Relaxed structures from a DFT study of interstitial Si in SiGe (F-43m)

They can include metastable forms and reference structures, such as a clean host or a free molecule. Learned potentials proposed many of the starting structures, and made any amorphous part.

A periodic cell (Ge128Si129, charge +2), relaxed in HSE06:
257
Lattice="-11.1025 11.1025 11.1025 11.1025 -11.1025 11.1025 11.1025 11.1025 -11.1025" pbc="T T T"
Si 9.715 9.716 -9.712
Ge 8.325 13.875 -8.325
Si 9.709 6.947 -6.935
Si 6.938 9.717 -6.94
Ge 8.324 5.554 -5.553
Ge 11.105 8.33 -5.553
Ge 8.328 11.102 -5.554
Ge 13.883 5.567 -5.544
Si 9.704 4.174 -4.152
Si 6.937 6.941 -4.166
Si 12.487 6.947 -4.158
Si 9.719 9.718 -4.168
Si 6.944 12.494 -4.17
Si 15.257 4.184 -4.142
Ge 8.324 2.774 -2.773
Ge 13.883 2.783 -2.76
Ge 5.557 5.54 -2.786
Ge 11.104 5.554 -2.773
Ge 8.338 8.322 -2.787
Ge 5.558 11.097 -2.79
Si 4.161 1.387 -1.387
Si 9.709 1.392 -1.38
Si 15.265 1.388 -1.377
Si 6.937 4.161 -1.386
Si 12.487 4.169 -1.38
Si 18.04 4.162 -1.384
Si 4.155 6.919 -1.408
Si 9.717 6.941 -1.386
Si 6.959 9.723 -1.408
Si 4.188 12.516 -1.417
Ge 5.611 8.267 -0.06
Ge 2.775 11.103 -0.076
Ge 2.775 0 0.001
Ge 8.325 -0.001 0.004
Ge 13.878 0 0.007
Ge 19.431 0.002 0.004
Ge 0.002 2.773 0.003
Ge 5.552 2.771 -0.001
Ge 11.105 2.774 0.003
Ge 16.655 2.777 0.006
Ge 2.781 5.536 -0.006
Ge 8.338 5.54 -0.005
Ge 13.879 5.553 0.004
Ge 11.107 8.326 -0.001
Ge 8.342 11.097 -0.006
Ge 5.562 13.89 -0.011
Ge 2.77 16.67 -0.006
Ge -0.002 19.435 -0.001
Si 4.214 9.664 1.338
Si 1.336 12.542 1.337
Si 4.163 -1.385 1.389
Si 9.715 -1.386 1.389
Si 15.265 -1.387 1.391
Si 1.388 1.385 1.389
Si 6.938 1.387 1.39
Si 12.49 1.388 1.391
Si 18.041 1.386 1.389
Si 4.163 4.154 1.389
Si 9.719 4.159 1.391
Si 15.264 4.163 1.389
Si 1.363 6.91 1.364
Si 6.959 6.919 1.397
Si 12.491 6.94 1.39
Si 9.724 9.715 1.389
Si 6.968 12.516 1.364
Si 4.188 15.296 1.363
Si 1.388 18.052 1.389
Ge 2.775 -2.769 2.776
Ge 8.328 -2.772 2.778
Ge 13.878 -2.775 2.776
Ge 19.427 -2.772 2.775
Ge 0 0 2.776
Ge 5.551 0 2.776
Ge 11.102 0 2.776
Ge 16.653 0 2.776
Ge 2.775 2.77 2.776
Ge 8.328 2.773 2.775
Ge 13.878 2.776 2.776
Ge -0.007 5.536 2.782
Ge 5.558 5.536 2.771
Ge 11.105 5.55 2.775
Ge 16.65 5.55 2.778
Ge 2.775 8.25 2.776
Ge 8.342 8.321 2.771
Ge -0.077 11.103 2.776
Si 2.775 11.103 2.776
Ge 5.628 11.103 2.776
Ge 2.775 13.955 2.776
Ge -0.007 16.67 2.771
Si 4.163 -4.153 4.164
Si 9.719 -4.158 4.161
Si 15.264 -4.163 4.163
Si 1.388 -1.385 4.164
Si 6.938 -1.386 4.162
Si 12.49 -1.387 4.161
Si -1.388 1.387 4.162
Si 4.163 1.385 4.164
Si 9.715 1.386 4.163
Si 15.265 1.388 4.161
Si 1.388 4.154 4.164
Si 6.944 4.157 4.167
Si 12.492 4.163 4.163
Si 18.036 4.159 4.161
Si -1.409 6.919 4.156
Si 4.188 6.91 4.189
Si 9.722 6.934 4.167
Si 1.337 9.664 4.215
Si 6.968 9.69 4.189
Si -1.418 12.516 4.189
Si 4.214 12.542 4.215
Si 1.363 15.296 4.189
Ge 11.105 -2.773 5.549
Ge 16.655 -2.776 5.547
Ge 8.325 0.002 5.549
Ge 13.878 0 5.546
Ge 5.548 2.773 5.549
Ge 11.101 2.777 5.547
Ge 16.651 2.774 5.549
Ge 8.329 5.549 5.55
Ge 13.876 5.553 5.548
Ge 11.105 8.33 5.549
Ge 8.338 -5.539 5.558
Ge 5.552 -2.77 5.553
Ge 2.775 0 5.552
Ge -0.002 2.771 5.553
Ge -2.787 5.54 5.558
Ge 2.77 5.536 5.559
Ge -0.061 8.267 5.612
Ge 5.562 8.316 5.563
Ge -2.791 11.097 5.559
Ge 2.775 11.103 5.629
Ge 8.342 11.108 5.559
Ge -0.012 13.89 5.563
Ge 5.611 13.939 5.612
Si 6.937 -4.16 6.938
Si 12.487 -4.168 6.932
Si 4.161 -1.386 6.939
Si 9.709 -1.391 6.932
Si 15.265 -1.387 6.93
Si 1.389 1.387 6.939
Si 6.934 1.385 6.935
Si 12.49 1.388 6.93
Si -1.387 4.161 6.938
Si 4.166 4.157 6.945
Si 9.716 4.162 6.937
Si 15.269 4.169 6.932
Si -4.167 6.941 6.938
Si 12.493 6.944 6.935
Si -6.941 9.717 6.939
Si 9.722 9.712 6.945
Si -4.171 12.494 6.945
Si 1.396 6.919 6.96
Si 6.949 6.929 6.95
Si -1.409 9.723 6.96
Si 4.188 9.69 6.969
Si 1.363 12.516 6.969
Si 6.959 12.482 6.96
Ge 8.338 -8.321 8.339
Ge 11.104 -5.553 8.325
Ge 5.557 -5.539 8.339
Ge 2.777 -2.772 8.329
Ge 8.324 -2.773 8.325
Ge 13.883 -2.782 8.312
Ge 0.003 -0.001 8.326
Ge 5.548 0.002 8.326
Ge 11.095 0.006 8.312
Ge -2.774 2.774 8.325
Ge 2.774 2.773 8.329
Ge 8.315 2.782 8.316
Ge 13.872 2.783 8.312
Ge -0.006 5.54 8.339
Ge 5.549 5.549 8.33
Ge -5.554 5.554 8.325
Ge 11.096 5.563 8.316
Ge -2.787 8.322 8.339
Ge 2.77 8.321 8.343
Ge 8.329 8.329 8.33
Ge -5.555 11.102 8.329
Ge -0.007 11.097 8.343
Ge 5.558 11.108 8.343
Ge -8.326 13.875 8.326
Si 9.719 -9.717 9.72
Si 12.487 -6.946 9.71
Si 4.16 -4.158 9.72
Si 9.704 -4.174 9.705
Si 1.388 -1.386 9.716
Si 6.931 -1.391 9.71
Si 12.465 -1.412 9.686
Si -1.381 1.392 9.71
Si 4.162 1.386 9.716
Si 9.694 1.38 9.695
Si -4.153 4.174 9.705
Si 1.391 4.159 9.72
Si 6.936 4.162 9.717
Si 12.498 4.184 9.695
Si -6.936 6.947 9.71
Si -1.387 6.941 9.718
Si 4.166 6.934 9.723
Si 9.716 6.942 9.717
Si -9.713 9.716 9.716
Si -4.169 9.718 9.72
Si 1.388 9.715 9.725
Si 6.944 9.712 9.723
Ge 11.042 2.836 11.043
Ge 8.324 -5.553 11.105
Ge 5.548 -2.773 11.106
Ge 11.091 -2.787 11.092
Ge 2.775 0 11.103
Ge 8.311 0.006 11.096
Ge 0.002 2.774 11.106
Ge 5.546 2.777 11.102
Ge 2.774 5.55 11.106
Ge -2.774 5.554 11.105
Ge 8.315 5.563 11.097
Ge -5.554 8.33 11.106
Ge -0.002 8.326 11.108
Ge 5.548 8.33 11.106
Si 9.709 -6.946 12.488
Si 6.931 -4.168 12.488
Si 4.16 -1.387 12.491
Si 9.685 -1.412 12.466
Si 1.39 1.388 12.491
Si 6.929 1.388 12.491
Si -1.381 4.169 12.487
Si 4.162 4.163 12.493
Si 9.694 4.184 12.499
Si -4.159 6.947 12.487
Si 1.389 6.94 12.492
Si 6.934 6.944 12.494
Ge 2.775 -2.775 13.879
Ge 8.311 -2.782 13.884
Ge 0.006 0 13.879
Ge 5.545 0 13.879
Ge -2.761 2.783 13.884
Ge 2.775 2.776 13.879
Ge 8.311 2.783 13.873
Ge -5.545 5.567 13.884
Ge 0.003 5.553 13.88
Ge 5.548 5.553 13.877
Si 4.162 -4.163 15.265
Si 1.39 -1.387 15.266
Si 6.929 -1.387 15.266
Si -1.378 1.388 15.266
Si 4.16 1.388 15.266
Si -4.143 4.184 15.258
Si 1.388 4.163 15.265
Si 6.931 4.169 15.27
Ge 5.546 -2.776 16.656
Ge 2.775 0 16.654
Ge 0.005 2.777 16.656
Ge 5.548 2.774 16.652
Ge 2.777 5.55 16.651
Si 1.388 1.386 18.042
Si -1.385 4.162 18.04
Si 4.16 4.159 18.037
Ge 2.774 -2.772 19.428
Ge 0.003 0.002 19.432

A periodic cell (Ge128Si129), relaxed in HSE06:
257
Lattice="-11.1025 11.1025 11.1025 11.1025 -11.1025 11.1025 11.1025 11.1025 -11.1025" pbc="T T T"
Si 9.711 9.719 -9.713
Si 9.709 6.949 -6.941
Si 6.934 9.721 -6.936
Si 6.938 15.264 -6.936
Ge 11.106 8.328 -5.553
Ge 8.329 11.104 -5.551
Ge 13.877 5.565 -5.544
Ge 5.551 8.327 -5.55
Ge 5.551 13.877 -5.547
Si 9.716 4.167 -4.157
Si 6.942 6.937 -4.166
Si 12.493 6.948 -4.157
Si 4.164 9.714 -4.161
Si 9.72 9.715 -4.168
Si 6.943 12.488 -4.162
Si 4.163 15.267 -4.162
Ge 13.887 2.785 -2.774
Ge 5.555 5.541 -2.785
Ge 11.108 5.555 -2.774
Ge 2.782 8.319 -2.776
Ge 8.338 8.323 -2.785
Ge 5.56 11.096 -2.776
Ge 2.774 13.878 -2.775
Ge 8.326 13.877 -2.773
Ge 2.775 19.428 -2.772
Si 4.159 1.387 -1.383
Si 15.266 1.392 -1.387
Si 1.389 4.16 -1.389
Si 6.943 4.158 -1.389
Si 12.493 4.165 -1.387
Si 4.177 6.925 -1.393
Si 9.72 6.937 -1.388
Si 6.954 9.702 -1.394
Si 4.176 12.495 -1.397
Si 6.937 15.265 -1.385
Si 4.162 18.037 -1.383
Ge 2.851 11.027 -0.058
Ge 2.773 0 0.003
Ge 8.325 -0.003 0.001
Ge 13.867 0.011 -0.003
Ge 19.429 0.004 0.002
Ge 0.003 2.776 0.004
Ge 5.553 2.772 -0.001
Ge 11.109 2.768 -0.003
Ge 16.654 2.777 0.002
Ge 2.783 5.544 -0.005
Ge 8.354 5.525 -0.004
Ge 13.879 5.552 0.002
Ge 0.011 8.305 -0.01
Ge 5.623 8.256 -0.016
Ge 11.106 8.326 0.001
Ge 8.334 11.096 -0.005
Ge 5.559 13.867 0.004
Ge 2.764 16.656 0.007
Si 4.241 9.64 1.335
Si 4.164 -1.388 1.388
Si 9.711 -1.391 1.39
Si 15.245 -1.367 1.389
Si 1.387 1.387 1.391
Si 6.94 1.386 1.389
Si 12.487 1.388 1.39
Si 18.04 1.39 1.39
Si 9.73 4.148 1.389
Si -1.389 4.162 1.388
Si 4.167 4.159 1.388
Si 15.264 4.162 1.39
Si 1.396 6.924 1.39
Si 6.982 6.896 1.39
Si 12.492 6.938 1.389
Si 9.719 9.712 1.388
Si 6.953 12.482 1.39
Si 4.159 15.255 1.383
Si 1.38 18.056 1.388
Si 2.26 11.64 2.169
Ge 0.496 13.395 2.157
Ge 2.777 -2.773 2.777
Ge 8.324 -2.779 2.779
Ge 13.872 -2.77 2.777
Ge 19.42 -2.765 2.776
Ge -0.001 0.001 2.777
Ge 5.551 0 2.776
Ge 11.1 -0.002 2.777
Ge 16.649 0.005 2.777
Ge -2.777 2.776 2.777
Ge 2.774 2.775 2.775
Ge 8.331 2.77 2.776
Ge 13.876 2.775 2.778
Ge -0.002 5.548 2.777
Ge 5.564 5.538 2.774
Ge 11.106 5.548 2.776
Ge 16.65 5.548 2.78
Ge -2.782 8.319 2.783
Ge 2.814 8.304 2.752
Ge 8.336 8.318 2.775
Ge 5.567 11.076 2.755
Ge 5.546 16.647 2.786
Ge -0.026 16.669 2.751
Ge -0.109 10.951 2.889
Si 2.893 13.954 2.883
Si 1.38 15.274 4.15
Si 4.163 -4.16 4.168
Si 9.716 -4.163 4.166
Si 15.257 -4.156 4.167
Si 1.389 -1.387 4.162
Si 6.94 -1.386 4.165
Si 12.487 -1.386 4.167
Si -1.388 1.388 4.164
Si 4.16 1.387 4.16
Si 9.715 1.386 4.166
Si 15.264 1.39 4.167
Si 1.385 4.161 4.163
Si 6.944 4.155 4.165
Si 12.491 4.163 4.166
Si -1.383 6.937 4.169
Si 4.175 6.922 4.163
Si 9.72 6.936 4.165
Si 15.264 6.938 4.166
Si -4.167 9.717 4.166
Si 1.451 9.676 4.184
Si 6.951 9.71 4.163
Si -1.414 12.536 4.171
Si 4.185 12.466 4.163
Ge 5.543 2.775 5.545
Ge 8.325 5.553 5.55
Ge 5.55 8.329 5.547
Ge 11.103 8.334 5.545
Ge -2.774 16.653 5.547
Ge 13.876 -5.553 5.551
Ge 8.329 -5.549 5.552
Ge 5.554 -2.773 5.551
Ge 11.104 -2.776 5.554
Ge 2.775 0 5.551
Ge 8.325 0.002 5.553
Ge 13.878 0 5.554
Ge -0.002 2.775 5.553
Ge 11.101 2.777 5.553
Ge 2.771 5.548 5.55
Ge -2.777 5.551 5.552
Ge 13.876 5.552 5.554
Ge -5.553 8.325 5.552
Ge 0.013 8.306 5.566
Ge -2.792 11.109 5.559
Ge 2.782 11.113 5.575
Ge 8.33 11.108 5.55
Ge 0.012 13.882 5.568
Ge 5.572 13.87 5.566
Si 6.938 -4.164 6.94
Si 12.492 -4.167 6.94
Si 4.161 -1.388 6.938
Si 9.713 -1.389 6.939
Si 1.387 1.387 6.938
Si 6.925 1.39 6.931
Si 12.489 1.389 6.94
Si -1.39 4.162 6.941
Si 4.156 4.162 6.933
Si 9.711 4.167 6.938
Si -4.163 6.939 6.941
Si 6.935 6.943 6.936
Si 12.488 6.952 6.932
Si -6.94 9.713 6.941
Si -1.388 9.712 6.93
Si 9.716 9.723 6.933
Si -4.176 12.489 6.949
Si 4.17 15.269 6.933
Si 1.386 6.921 6.955
Si 4.169 9.715 6.95
Si 1.388 12.491 6.961
Si 6.955 12.493 6.953
Ge 8.337 -8.326 8.337
Ge 5.551 -5.552 8.328
Ge 11.104 -5.556 8.324
Ge 2.776 -2.77 8.333
Ge 8.326 -2.776 8.327
Ge 0.001 0 8.326
Ge 5.546 0.001 8.325
Ge 11.101 0 8.325
Ge 2.772 2.775 8.326
Ge 8.304 2.786 8.313
Ge -0.003 5.54 8.339
Ge -5.552 5.55 8.329
Ge 5.536 5.558 8.315
Ge 11.093 5.573 8.314
Ge -2.774 8.329 8.325
Ge 2.77 8.326 8.328
Ge 8.321 8.343 8.315
Ge -5.559 11.1 8.335
Ge -0.008 11.096 8.328
Ge 5.556 11.109 8.331
Ge -8.327 13.876 8.326
Ge -2.776 13.874 8.325
Si 9.721 -9.714 9.721
Si 6.939 -6.939 9.716
Si 4.164 -4.163 9.716
Si 9.713 -4.172 9.709
Si 1.388 -1.384 9.718
Si 6.933 -1.389 9.711
Si 12.484 -1.4 9.704
Si -1.385 1.387 9.714
Si 4.159 1.389 9.713
Si 9.683 1.383 9.683
Si 1.387 4.157 9.722
Si 6.918 4.179 9.704
Si 12.493 4.194 9.686
Si -1.391 6.938 9.716
Si 4.156 6.944 9.715
Si 9.7 6.961 9.704
Si -9.715 9.718 9.713
Si -4.164 9.712 9.716
Si 1.383 9.714 9.716
Si 6.936 9.722 9.717
Si -1.39 12.487 9.715
Ge 10.98 2.895 10.98
Ge 8.326 -5.553 11.105
Ge 5.55 -2.776 11.104
Ge 2.775 0.002 11.105
Ge 8.309 0.012 11.095
Ge -0.001 2.772 11.107
Ge 5.542 2.783 11.097
Ge -2.778 5.551 11.105
Ge 2.771 5.553 11.103
Ge 8.237 5.643 11.074
Ge -5.552 8.324 11.105
Ge -0.003 8.326 11.104
Ge 11.096 8.335 11.097
Ge 5.518 8.361 11.099
Si 9.687 -1.422 12.442
Si 9.616 4.266 12.421
Si 6.934 -4.168 12.492
Si 4.162 -1.388 12.49
Si 1.387 1.388 12.493
Si 6.924 1.396 12.491
Si -1.388 4.164 12.491
Si 4.158 4.168 12.492
Si -4.169 6.933 12.495
Si 1.385 6.941 12.492
Si 6.887 6.992 12.494
Ge 2.775 -2.776 13.879
Ge 0 0.001 13.877
Ge 5.547 -0.001 13.879
Ge -2.774 2.778 13.88
Ge 2.774 2.776 13.879
Ge 8.305 2.813 13.851
Ge -0.001 5.552 13.879
Ge 5.537 5.565 13.878
Si 1.388 -1.384 15.263
Si -1.387 1.39 15.264
Si 4.161 1.387 15.266
Si -4.161 4.16 15.274
Si 1.387 4.164 15.266
Si 6.924 4.175 15.265
Ge 2.775 -0.001 16.656
Ge 0.001 2.775 16.653
Ge 5.548 2.773 16.653
Si 1.388 1.388 18.041
Si -1.387 4.161 18.041
Si 4.162 4.159 18.038
Ge 0 0.002 19.429

A periodic cell (Ge128Si129, charge +2), relaxed in DD-r2SCAN (7.7% exact exchange):
257
Lattice="-11.077 11.077 11.077 11.077 -11.077 11.077 11.077 11.077 -11.077" pbc="T T T"
Si 9.692 9.694 -9.69
Ge 8.305 13.843 -8.306
Si 9.686 6.931 -6.919
Si 6.922 9.695 -6.924
Ge 8.304 5.542 -5.54
Ge 13.851 5.554 -5.531
Ge 11.079 8.311 -5.541
Ge 8.309 11.076 -5.542
Si 6.921 6.925 -4.156
Si 9.696 9.696 -4.158
Si 6.928 12.466 -4.161
Si 9.681 4.165 -4.143
Si 15.222 4.174 -4.134
Si 12.457 6.931 -4.148
Ge 8.304 2.768 -2.766
Ge 13.851 2.777 -2.754
Ge 5.543 5.528 -2.78
Ge 11.078 5.542 -2.766
Ge 8.318 8.303 -2.78
Ge 5.545 11.072 -2.784
Si 4.151 1.384 -1.384
Si 9.686 1.389 -1.377
Si 15.23 1.385 -1.375
Si 6.921 4.152 -1.383
Si 12.457 4.16 -1.377
Si 17.998 4.152 -1.382
Si 4.145 6.904 -1.404
Si 9.694 6.925 -1.383
Si 6.942 9.701 -1.404
Si 4.178 12.487 -1.415
Ge 5.595 8.251 -0.057
Ge 2.769 11.077 -0.079
Ge 2.769 0 0
Ge 8.305 -0.001 0.003
Ge 13.846 0 0.006
Ge 19.386 0.002 0.004
Ge 0.002 2.767 0.002
Ge 5.539 2.765 -0.001
Ge 11.079 2.767 0.003
Ge 16.616 2.771 0.005
Ge 2.774 5.524 -0.007
Ge 8.318 5.528 -0.005
Ge 13.847 5.541 0.003
Ge 11.081 8.307 -0.001
Ge 8.322 11.072 -0.007
Ge 5.549 13.858 -0.011
Ge 2.763 16.631 -0.007
Si 4.2 9.646 1.338
Si 1.337 12.509 1.338
Si 4.153 -1.382 1.385
Si 9.692 -1.382 1.386
Si 15.23 -1.384 1.387
Si 1.384 1.382 1.385
Si 6.922 1.384 1.387
Si 12.461 1.385 1.387
Si 17.999 1.383 1.386
Si 4.153 4.145 1.385
Si 9.696 4.15 1.388
Si 15.228 4.154 1.386
Si 1.359 6.893 1.359
Si 6.942 6.904 1.393
Si 12.462 6.924 1.387
Si 9.702 9.693 1.385
Si 6.953 12.487 1.36
Si 4.178 15.262 1.36
Si 1.384 18.01 1.385
Ge 2.769 -2.763 2.769
Ge 8.309 -2.765 2.771
Ge 13.846 -2.769 2.769
Ge 19.382 -2.765 2.768
Ge 0 0 2.769
Ge 5.538 0 2.769
Ge 11.077 0 2.769
Ge 16.615 0 2.769
Ge 2.769 2.764 2.769
Ge 8.309 2.766 2.768
Ge 13.846 2.769 2.769
Ge -0.008 5.524 2.775
Ge 5.545 5.524 2.764
Ge 11.08 5.537 2.768
Ge 16.611 5.537 2.771
Ge 2.769 8.229 2.769
Ge 8.322 8.301 2.764
Ge -0.08 11.077 2.769
Si 2.769 11.077 2.769
Ge 5.617 11.077 2.769
Ge 2.769 13.925 2.769
Ge -0.008 16.631 2.764
Si -1.405 6.904 4.146
Si 15.228 -4.153 4.153
Si 4.153 -4.144 4.154
Si 9.696 -4.149 4.151
Si 1.384 -1.382 4.154
Si 6.922 -1.383 4.152
Si 12.461 -1.384 4.151
Si -1.385 1.384 4.152
Si 4.153 1.382 4.154
Si 9.692 1.383 4.153
Si 15.23 1.385 4.151
Si 1.384 4.145 4.154
Si 6.928 4.147 4.158
Si 17.995 4.15 4.151
Si 12.463 4.154 4.153
Si 4.178 6.893 4.179
Si 9.699 6.918 4.158
Si 1.337 9.646 4.201
Si 6.953 9.668 4.179
Si -1.416 12.487 4.179
Si 4.2 12.509 4.201
Si 1.359 15.262 4.179
Ge 8.318 -5.527 5.544
Ge 5.539 -2.764 5.54
Ge 11.079 -2.767 5.536
Ge 16.616 -2.77 5.534
Ge 2.769 0 5.538
Ge 8.305 0.002 5.535
Ge 13.846 0 5.533
Ge -0.002 2.765 5.54
Ge 5.536 2.767 5.536
Ge 11.075 2.771 5.534
Ge 16.613 2.767 5.536
Ge -2.781 5.528 5.544
Ge 2.763 5.524 5.546
Ge 8.31 5.536 5.537
Ge 13.844 5.541 5.535
Ge 11.079 8.31 5.536
Ge -2.785 11.072 5.546
Ge 8.322 11.083 5.546
Ge -0.012 13.858 5.55
Ge -0.057 8.251 5.595
Ge 5.549 8.297 5.55
Ge 2.769 11.077 5.617
Ge 5.594 13.903 5.595
Si 6.921 -4.151 6.921
Si 12.457 -4.159 6.916
Si 4.151 -1.383 6.923
Si 9.686 -1.388 6.916
Si 15.23 -1.384 6.913
Si 1.386 1.384 6.923
Si 6.918 1.382 6.919
Si 12.461 1.385 6.914
Si 4.157 4.147 6.929
Si -1.383 4.152 6.921
Si 9.694 4.152 6.921
Si 15.234 4.16 6.916
Si -4.157 6.925 6.921
Si 1.392 6.904 6.943
Si 6.933 6.913 6.934
Si 12.464 6.928 6.919
Si -6.925 9.695 6.923
Si -1.405 9.701 6.943
Si 9.699 9.689 6.929
Si -4.162 12.466 6.929
Si 6.942 12.454 6.943
Si 4.178 9.668 6.954
Si 1.359 12.487 6.954
Ge 8.318 -8.302 8.319
Ge 5.543 -5.527 8.319
Ge 11.078 -5.541 8.305
Ge 2.77 -2.765 8.31
Ge 8.304 -2.767 8.305
Ge 13.851 -2.776 8.293
Ge 0.003 -0.001 8.306
Ge 5.534 0.002 8.306
Ge 11.069 0.006 8.293
Ge -2.767 2.768 8.305
Ge 2.767 2.766 8.31
Ge 8.296 2.775 8.297
Ge 13.84 2.777 8.293
Ge -5.541 5.542 8.305
Ge -0.006 5.528 8.319
Ge 5.536 5.536 8.311
Ge 11.071 5.55 8.297
Ge -2.781 8.303 8.319
Ge 2.763 8.301 8.323
Ge 8.31 8.31 8.311
Ge -5.542 11.076 8.31
Ge -0.008 11.072 8.323
Ge 5.545 11.083 8.323
Ge -8.307 13.843 8.306
Si 9.696 -9.695 9.697
Si 12.457 -6.93 9.687
Si 9.681 -4.164 9.682
Si 4.15 -4.149 9.697
Si 1.385 -1.382 9.693
Si 6.915 -1.388 9.687
Si 12.436 -1.409 9.662
Si -1.378 1.389 9.687
Si 4.152 1.383 9.693
Si 9.672 1.377 9.673
Si 1.387 4.15 9.697
Si -4.144 4.165 9.682
Si 6.92 4.152 9.694
Si 12.469 4.174 9.673
Si -6.92 6.931 9.687
Si -1.383 6.925 9.695
Si 4.157 6.918 9.7
Si 9.694 6.926 9.694
Si -9.691 9.694 9.693
Si -4.159 9.696 9.697
Si 1.384 9.693 9.702
Si 6.928 9.689 9.7
Ge 11.02 2.826 11.02
Ge 8.304 -5.541 11.079
Ge 5.535 -2.767 11.079
Ge 11.065 -2.78 11.066
Ge 2.769 0 11.077
Ge 8.292 0.006 11.07
Ge 0.002 2.767 11.079
Ge 5.533 2.771 11.076
Ge -2.767 5.542 11.079
Ge 2.767 5.537 11.081
Ge 8.296 5.55 11.072
Ge -5.541 8.311 11.079
Ge -0.002 8.307 11.082
Ge 5.536 8.31 11.08
Ge 11.075 8.313 11.076
Si 9.661 -1.409 12.437
Si 9.686 -6.93 12.458
Si 6.915 -4.159 12.458
Si 4.151 -1.384 12.462
Si 1.387 1.385 12.462
Si 6.913 1.385 12.462
Si -1.378 4.16 12.458
Si 4.152 4.154 12.464
Si 9.672 4.174 12.47
Si -4.149 6.931 12.458
Si 1.386 6.924 12.463
Si 6.918 6.928 12.465
Ge 2.769 -2.769 13.846
Ge 0.005 0 13.846
Ge 5.532 0 13.846
Ge 2.769 2.769 13.846
Ge 8.292 2.777 13.841
Ge 0.003 5.541 13.848
Ge 5.535 5.541 13.845
Ge 8.292 -2.776 13.852
Ge -2.755 2.777 13.852
Ge -5.532 5.554 13.852
Si 4.152 -4.153 15.229
Si 1.387 -1.384 15.231
Si 6.913 -1.384 15.231
Si -1.376 1.385 15.231
Si 4.151 1.385 15.231
Si -4.135 4.174 15.223
Si 1.385 4.154 15.229
Si 6.915 4.16 15.235
Ge 5.533 -2.77 16.617
Ge 2.769 0 16.615
Ge 0.004 2.771 16.617
Ge 5.535 2.767 16.613
Ge 2.77 5.537 16.612
Si 1.385 1.383 18
Si 4.15 4.15 17.996
Si -1.383 4.152 17.998
Ge 2.767 -2.765 19.383
Ge 0.003 0.002 19.387
